Relaxed structures: Fm-3m SrS(100) on R-3m CaCN2(11-20)

7 cells of SrS(100) on 4 of CaCN2(11-20), with [013] along [4-40-1]; the film is strained by +3.2% and −4.2% in the plane and +0.4% along its normal. The learned potential PET-MAD placed the film on the substrate, for up to three pairs of terminations. DFT then relaxed up to 6 Å on each side of the interface, with the rest of the substrate held and the rest of the film rigid, and the same atoms of each slab alone.

The interface (40 C, 40 Ca, 80 N, 42 S and 42 Sr atoms), relaxed in r2SCAN+rVV10:
244
Lattice="-7.8787 5.8386 0 -5.7582 -11.6773 0 0 0 48" pbc="T T F"
N -11.966 -6.49 6.901
N -6.588 -6.49 6.901
C -10.93 -5.833 6.874
C -5.551 -5.833 6.874
N -9.892 -5.179 6.88
N -4.513 -5.179 6.88
N -9.087 -0.651 6.901
N -3.708 -0.651 6.901
C -8.051 0.005 6.874
C -2.672 0.005 6.874
N -7.013 0.66 6.88
N -1.634 0.66 6.88
Ca -6.997 -8.751 7.022
Ca -9.496 -2.913 7.022
Ca -4.118 -2.913 7.022
Ca -6.617 2.926 7.022
Ca -13.626 -5.835 8.586
Ca -8.247 -5.835 8.586
Ca -10.747 0.003 8.586
Ca -5.368 0.003 8.586
N -5.429 -9.254 8.715
C -9.692 -8.754 8.717
N -8.576 -8.254 8.703
N -7.929 -3.416 8.715
N -2.55 -3.416 8.715
C -12.192 -2.915 8.717
C -6.813 -2.915 8.717
N -11.076 -2.415 8.703
N -5.697 -2.415 8.703
N -5.05 2.423 8.715
C -9.313 2.923 8.717
N -8.197 3.424 8.703
N -12.077 -6.316 10.512
N -6.698 -6.316 10.512
C -10.946 -5.837 10.504
C -5.567 -5.837 10.504
N -9.815 -5.358 10.501
N -4.436 -5.358 10.501
N -9.198 -0.477 10.512
N -3.819 -0.477 10.512
C -8.067 0.002 10.504
C -2.688 0.002 10.504
N -6.936 0.48 10.501
N -1.557 0.48 10.501
Ca -7.004 -8.757 10.558
Ca -9.504 -2.918 10.558
Ca -4.125 -2.918 10.558
Ca -6.625 2.921 10.558
N -5.449 -9.242 12.368
C -4.319 -8.758 12.368
N -8.567 -8.274 12.368
Ca -8.258 -5.839 12.368
Ca -2.879 -5.839 12.368
N -7.949 -3.403 12.368
N -2.57 -3.403 12.368
C -6.818 -2.919 12.368
C -1.44 -2.919 12.368
N -11.066 -2.435 12.368
N -5.688 -2.435 12.368
Ca -5.379 0 12.368
Ca 0 0 12.368
N -5.07 2.435 12.368
C -3.939 2.919 12.368
N -8.187 3.404 12.368
Ca -7.008 -8.758 14.201
N -12.078 -6.323 14.201
N -6.699 -6.323 14.201
C -10.947 -5.839 14.201
C -5.569 -5.839 14.201
N -9.817 -5.354 14.201
N -4.438 -5.354 14.201
Ca -9.508 -2.919 14.201
Ca -4.129 -2.919 14.201
N -9.199 -0.484 14.201
N -3.82 -0.484 14.201
C -8.068 0 14.201
C -2.689 0 14.201
N -6.938 0.484 14.201
N -1.559 0.484 14.201
Ca -6.629 2.919 14.201
N -5.449 -9.242 16.035
C -4.319 -8.758 16.035
N -8.567 -8.274 16.035
Ca -8.258 -5.839 16.035
Ca -2.879 -5.839 16.035
N -7.949 -3.403 16.035
N -2.57 -3.403 16.035
C -6.818 -2.919 16.035
C -1.44 -2.919 16.035
N -11.066 -2.435 16.035
N -5.688 -2.435 16.035
Ca -5.379 0 16.035
Ca 0 0 16.035
N -5.07 2.435 16.035
C -3.939 2.919 16.035
N -8.187 3.404 16.035
Ca -7.008 -8.758 17.868
N -12.078 -6.323 17.868
N -6.699 -6.323 17.868
C -10.947 -5.839 17.868
C -5.569 -5.839 17.868
N -9.817 -5.354 17.868
N -4.438 -5.354 17.868
Ca -9.508 -2.919 17.868
Ca -4.129 -2.919 17.868
N -9.199 -0.484 17.868
N -3.82 -0.484 17.868
C -8.068 0 17.868
C -2.689 0 17.868
N -6.938 0.484 17.868
N -1.559 0.484 17.868
Ca -6.629 2.919 17.868
N -5.384 -9.218 19.636
N -8.632 -8.296 19.636
Ca -8.276 -5.864 19.628
Ca -13.619 -5.812 19.628
N -7.891 -3.445 19.638
N -8.246 3.447 19.638
C -12.128 -2.911 19.707
C -6.769 -2.949 19.715
C -1.489 -2.889 19.714
Ca -10.72 0.009 19.711
Ca -5.417 -0.008 19.711
C -4.009 2.912 19.707
N -2.608 -3.39 19.794
N -10.994 -2.443 19.777
N -5.65 -2.447 19.794
N -5.143 2.444 19.777
Ca -7.008 -8.757 21.418
N -6.714 -6.369 21.406
C -5.601 -5.867 21.441
C -2.657 0.031 21.441
N -1.544 0.533 21.406
N -12.095 -6.269 21.489
C -10.948 -5.838 21.487
N -9.8 -5.406 21.489
N -4.478 -5.37 21.492
N -3.779 -0.467 21.492
Ca -9.287 -2.996 21.584
N -9.152 -0.581 21.604
C -8.068 0.001 21.617
N -6.985 0.583 21.604
Ca -6.85 2.998 21.585
Ca -4.129 -2.919 21.745
Ca -5.763 -11.601 23.194
N -5.527 -9.215 23.231
C -9.686 -8.568 23.204
N -8.49 -8.297 23.231
Ca -3.121 -6.234 23.204
Ca -8.253 -5.912 23.194
N -7.411 -3.722 23.242
C -12.21 -3.106 23.204
N -11.012 -2.827 23.236
Ca -5.136 0.398 23.203
N -5.126 2.83 23.236
N -8.727 3.726 23.242
C -1.614 -3.077 23.337
C -6.644 -2.758 23.336
N -2.413 -4.002 23.444
N -5.845 -1.833 23.442
Sr -7.009 -8.755 25.537
S -4.686 -6.818 25.736
S -3.575 0.986 25.737
S -8.885 -6.131 25.883
S -13.012 -5.54 25.883
Sr -10.749 -3.611 25.86
Sr -5.39 3.617 25.86
Sr -6.553 -4.354 25.987
Sr -1.708 -1.478 25.988
S -8.499 -1.926 26.128
S -7.642 1.933 26.13
Sr -5.998 -0.603 26.245
Sr -10.143 0.61 26.245
S -4.131 -2.916 26.286
S -7.01 -8.754 28.815
Sr -4.696 -7.053 28.919
Sr -8.855 -6.244 28.933
Sr -13.043 -5.426 28.933
S -10.743 -3.723 28.947
Sr -3.565 1.222 28.919
S -5.398 3.73 28.947
S -6.527 -4.564 29.005
S -1.735 -1.267 29.006
Sr -4.131 -2.916 29.12
Sr -8.382 -2.075 29.054
S -5.958 -0.428 29.111
S -10.183 0.435 29.111
Sr -7.758 2.082 29.055
Sr -7.01 -8.754 32.02
S -4.651 -7.086 32.02
S -8.85 -6.252 32.02
S -13.049 -5.418 32.02
Sr -6.49 -4.584 32.02
Sr -10.689 -3.75 32.02
S -4.131 -2.916 32.02
S -8.33 -2.081 32.02
Sr -1.771 -1.247 32.02
Sr -5.971 -0.413 32.02
Sr -10.17 0.421 32.02
S -3.611 1.255 32.02
S -7.81 2.089 32.02
Sr -5.451 3.757 32.02
S -7.01 -8.754 35.046
Sr -4.651 -7.086 35.046
Sr -8.85 -6.252 35.046
Sr -13.049 -5.418 35.046
S -6.49 -4.584 35.046
S -10.689 -3.75 35.046
Sr -4.131 -2.916 35.046
Sr -8.33 -2.081 35.046
S -1.771 -1.247 35.046
S -5.971 -0.413 35.046
S -10.17 0.421 35.046
Sr -3.611 1.255 35.046
Sr -7.81 2.089 35.046
S -5.451 3.757 35.046
Sr -7.007 -8.751 38.073
S -4.646 -7.08 38.055
S -8.845 -6.246 38.055
S -13.044 -5.412 38.055
Sr -6.487 -4.58 38.073
Sr -10.686 -3.746 38.073
S -4.126 -2.909 38.055
S -8.325 -2.075 38.055
Sr -1.768 -1.244 38.073
Sr -5.968 -0.41 38.073
Sr -10.167 0.424 38.073
S -3.607 1.261 38.055
S -7.806 2.095 38.055
Sr -5.448 3.76 38.073
Sr -4.645 -7.081 41.021
Sr -8.845 -6.247 41.021
Sr -13.044 -5.413 41.021
Sr -4.126 -2.911 41.021
Sr -8.325 -2.077 41.021
Sr -3.606 1.259 41.021
Sr -7.805 2.094 41.021
S -7.004 -8.749 41.065
S -6.484 -4.579 41.065
S -10.683 -3.745 41.065
S -1.765 -1.243 41.065
S -5.964 -0.408 41.065
S -10.164 0.426 41.065
S -5.445 3.762 41.065

The strained slab of Fm-3m SrS(100) alone (42 S and 42 Sr atoms), relaxed in r2SCAN+rVV10:
84
Lattice="-7.8787 5.8386 0 -5.7582 -11.6773 0 0 0 28.8" pbc="T T F"
Sr -7.007 -8.751 6.913
S -4.649 -7.082 6.868
S -8.847 -6.248 6.867
S -13.047 -5.415 6.867
Sr -6.489 -4.58 6.913
Sr -10.687 -3.746 6.913
S -4.128 -2.912 6.865
S -8.327 -2.078 6.866
Sr -1.768 -1.246 6.913
Sr -5.966 -0.413 6.912
Sr -10.169 0.426 6.912
S -3.608 1.257 6.868
S -7.808 2.093 6.866
Sr -5.448 3.759 6.913
S -7.011 -8.751 9.88
Sr -4.651 -7.084 9.862
Sr -8.851 -6.249 9.862
Sr -13.05 -5.415 9.862
S -6.492 -4.58 9.88
S -10.691 -3.746 9.881
Sr -4.132 -2.913 9.862
Sr -8.331 -2.079 9.861
S -1.772 -1.244 9.88
S -5.972 -0.41 9.88
S -10.171 0.425 9.88
Sr -3.612 1.257 9.862
Sr -7.811 2.091 9.861
S -5.452 3.761 9.881
Sr -7.012 -8.754 12.891
S -4.652 -7.086 12.891
S -8.851 -6.252 12.891
S -13.051 -5.418 12.891
Sr -6.492 -4.584 12.891
Sr -10.691 -3.749 12.891
S -4.133 -2.915 12.891
S -8.332 -2.081 12.891
Sr -1.773 -1.247 12.891
Sr -5.972 -0.413 12.891
Sr -10.172 0.421 12.891
S -3.613 1.255 12.891
S -7.812 2.089 12.891
Sr -5.453 3.757 12.891
S -7.012 -8.754 15.916
Sr -4.652 -7.086 15.916
Sr -8.851 -6.252 15.916
Sr -13.051 -5.418 15.916
S -6.492 -4.584 15.916
S -10.691 -3.749 15.916
Sr -4.133 -2.915 15.916
Sr -8.332 -2.081 15.916
S -1.773 -1.247 15.916
S -5.972 -0.413 15.916
S -10.172 0.421 15.916
Sr -3.613 1.255 15.916
Sr -7.812 2.089 15.916
S -5.453 3.757 15.916
Sr -7.009 -8.751 18.943
S -4.648 -7.08 18.925
S -8.847 -6.246 18.925
S -13.046 -5.411 18.925
Sr -6.489 -4.58 18.943
Sr -10.688 -3.746 18.943
S -4.128 -2.909 18.925
S -8.327 -2.075 18.925
Sr -1.77 -1.244 18.943
Sr -5.969 -0.41 18.943
Sr -10.169 0.424 18.943
S -3.608 1.261 18.925
S -7.808 2.095 18.925
Sr -5.45 3.761 18.943
S -7.005 -8.749 21.935
Sr -4.647 -7.081 21.891
Sr -8.846 -6.247 21.891
Sr -13.046 -5.413 21.891
S -6.486 -4.579 21.935
S -10.685 -3.745 21.935
Sr -4.127 -2.911 21.891
Sr -8.327 -2.077 21.891
S -1.767 -1.242 21.935
S -5.966 -0.408 21.935
S -10.165 0.426 21.935
Sr -3.608 1.26 21.891
Sr -7.807 2.094 21.891
S -5.446 3.762 21.935
